Relaxed crystal structures

CsLiZnTe2 (I-4m2), relaxed in HSEsol:
{"group": "I-4m2", "cell": {"a": 4.431, "c": 15.468}, "sites": [["Cs", "2a", 0, 0, 0], ["Li", "2c", 0, 0.5, 0.25], ["Zn", "2d", 0, 0.5, 0.75], ["Te", "4e", 0, 0, 0.3508]]}

CsLiMgTe2 (I-4m2), relaxed in HSEsol:
{"group": "I-4m2", "cell": {"a": 4.588, "c": 15.524}, "sites": [["Cs", "2a", 0, 0, 0], ["Li", "2c", 0, 0.5, 0.25], ["Mg", "2d", 0, 0.5, 0.75], ["Te", "4e", 0, 0, 0.3528]]}

KLiMgTe2 (I-4m2), relaxed in HSEsol:
{"group": "I-4m2", "cell": {"a": 4.505, "c": 14.878}, "sites": [["K", "2a", 0, 0, 0], ["Li", "2c", 0, 0.5, 0.25], ["Mg", "2d", 0, 0.5, 0.75], ["Te", "4e", 0, 0, 0.36]]}

NaLiTe (P-62m), relaxed in HSEsol:
{"group": "P-62m", "cell": {"a": 7.399, "c": 4.533}, "sites": [["Na", "3g", 0.5745, 0, 0.5], ["Li", "3f", 0.2534, 0, 0], ["Te", "2c", "1/3", "2/3", 0], ["Te", "1b", 0, 0, 0.5]]}

CsLiCaTe2 (I-4m2), relaxed in HSEsol:
{"group": "I-4m2", "cell": {"a": 4.888, "c": 15.659}, "sites": [["Cs", "2a", 0, 0, 0], ["Li", "2c", 0, 0.5, 0.25], ["Ca", "2d", 0, 0.5, 0.75], ["Te", "4e", 0, 0, 0.3573]]}

RbLiCaTe2 (I-4m2), relaxed in r2SCAN:
{"group": "I-4m2", "cell": {"a": 4.885, "c": 15.626}, "sites": [["Rb", "2a", 0, 0, 0], ["Li", "2c", 0, 0.5, 0.25], ["Ca", "2d", 0, 0.5, 0.75], ["Te", "4e", 0, 0, 0.3598]]}

Li2Mg3Te4 (P-43m), relaxed in HSEsol:
{"group": "P-43m", "cell": {"a": 6.446}, "sites": [["Li", "1a", 0, 0, 0], ["Li", "1b", 0.5, 0.5, 0.5], ["Mg", "3c", 0, 0.5, 0.5], ["Te", "4e", 0.2511, 0.2511, 0.2511]]}

NaLiMg3Te4 (P-43m), relaxed in HSEsol:
{"group": "P-43m", "cell": {"a": 6.59}, "sites": [["Na", "1a", 0, 0, 0], ["Li", "1b", 0.5, 0.5, 0.5], ["Mg", "3c", 0, 0.5, 0.5], ["Te", "4e", 0.2618, 0.2618, 0.2618]]}

Li2Mg3Te4 (P-42m), relaxed in HSEsol:
{"group": "P-42m", "cell": {"a": 6.467, "c": 6.318}, "sites": [["Li", "1a", 0, 0, 0], ["Li", "1c", 0, 0, 0.5], ["Mg", "1d", 0.5, 0.5, 0], ["Mg", "2f", 0.5, 0, 0.5], ["Te", "4n", 0.2463, 0.2463, 0.2477]]}

Li2Mg3Te4 (P-3m1), relaxed in HSEsol:
{"group": "P-3m1", "cell": {"a": 4.259, "c": 13.882}, "sites": [["Mg", "1a", 0, 0, 0], ["Mg", "2c", 0, 0, 0.2424], ["Te", "2d", "1/3", "2/3", 0.1204], ["Te", "2d", "1/3", "2/3", 0.6398], ["Li", "2d", "1/3", "2/3", 0.4377]]}
